Relaxed point defects in ReAlSi (I4mm)

Each is one defect in a periodic cell, named by the atoms that it adds and removes. Nearby atoms may have rearranged, and its site needn't be the most stable one. Unless it was free, the lattice is the bulk crystal's, which may come from another functional.

One interstitial H atom (Al5HRe5Si5), relaxed in r2SCAN with the lattice free:
16
Lattice="-3.2101 -9.5614 0 9.6298 12.7487 0 4.8152 14.3421 4.0145" pbc="T T T"
Re 0.082 -3.176 0.118
Re 0.074 0.019 0.118
Re 3.278 0.014 0.1
Re 3.289 3.211 0.1
Re 6.485 6.401 0.118
Si 1.679 4.8 1.312
Si 4.895 4.798 1.343
Si 4.882 7.989 1.343
Si 1.674 1.587 1.356
Si 8.104 11.199 1.356
Al 3.139 6.392 2.702
Al 3.284 9.58 2.729
Al 6.496 9.576 2.728
Al 6.491 12.772 2.728
Al 9.848 15.956 2.702
H 8.099 15.955 3.271
